Relaxed crystal structures

Er2Rh2Al (Immm), relaxed in r2SCAN:
{"group": "Immm", "cell": {"a": 4.064, "b": 5.782, "c": 8.274}, "sites": [["Er", "4i", 0, 0, 0.3007], ["Rh", "4g", 0, 0.2561, 0], ["Al", "2b", 0, 0.5, 0.5]]}

Dy2Co2Ga (Immm), relaxed in r2SCAN:
{"group": "Immm", "cell": {"a": 4.252, "b": 5.019, "c": 8.683}, "sites": [["Dy", "4i", 0, 0, 0.3068], ["Co", "4g", 0, 0.265, 0], ["Ga", "2b", 0, 0.5, 0.5]]}

Dy2Co2Ga (Immm), no spin, relaxed in r2SCAN:
{"group": "Immm", "cell": {"a": 4.048, "b": 5.344, "c": 8.238}, "sites": [["Dy", "4i", 0, 0, 0.2928], ["Co", "4g", 0, 0.2877, 0], ["Ga", "2b", 0, 0.5, 0.5]]}

Dy2Co2Ga (Immm), relaxed in revTPSS:
{"group": "Immm", "cell": {"a": 4.053, "b": 5.293, "c": 8.154}, "sites": [["Dy", "4i", 0, 0, 0.2934], ["Co", "4g", 0, 0.2834, 0], ["Ga", "2b", 0, 0.5, 0.5]]}

Er2Ir2Al (Immm), relaxed in r2SCAN:
{"group": "Immm", "cell": {"a": 4.06, "b": 5.781, "c": 8.34}, "sites": [["Er", "4i", 0, 0, 0.3021], ["Ir", "4g", 0, 0.2591, 0], ["Al", "2b", 0, 0.5, 0.5]]}

Dy2Rh2In (Immm), relaxed in r2SCAN:
{"group": "Immm", "cell": {"a": 4.399, "b": 5.869, "c": 8.135}, "sites": [["Dy", "4i", 0, 0, 0.2957], ["Rh", "4g", 0, 0.273, 0], ["In", "2b", 0, 0.5, 0.5]]}

Sc2Ir2Al (Immm), relaxed in r2SCAN:
{"group": "Immm", "cell": {"a": 4.03, "b": 5.636, "c": 7.788}, "sites": [["Sc", "4i", 0, 0, 0.3003], ["Ir", "4g", 0, 0.2632, 0], ["Al", "2b", 0, 0.5, 0.5]]}
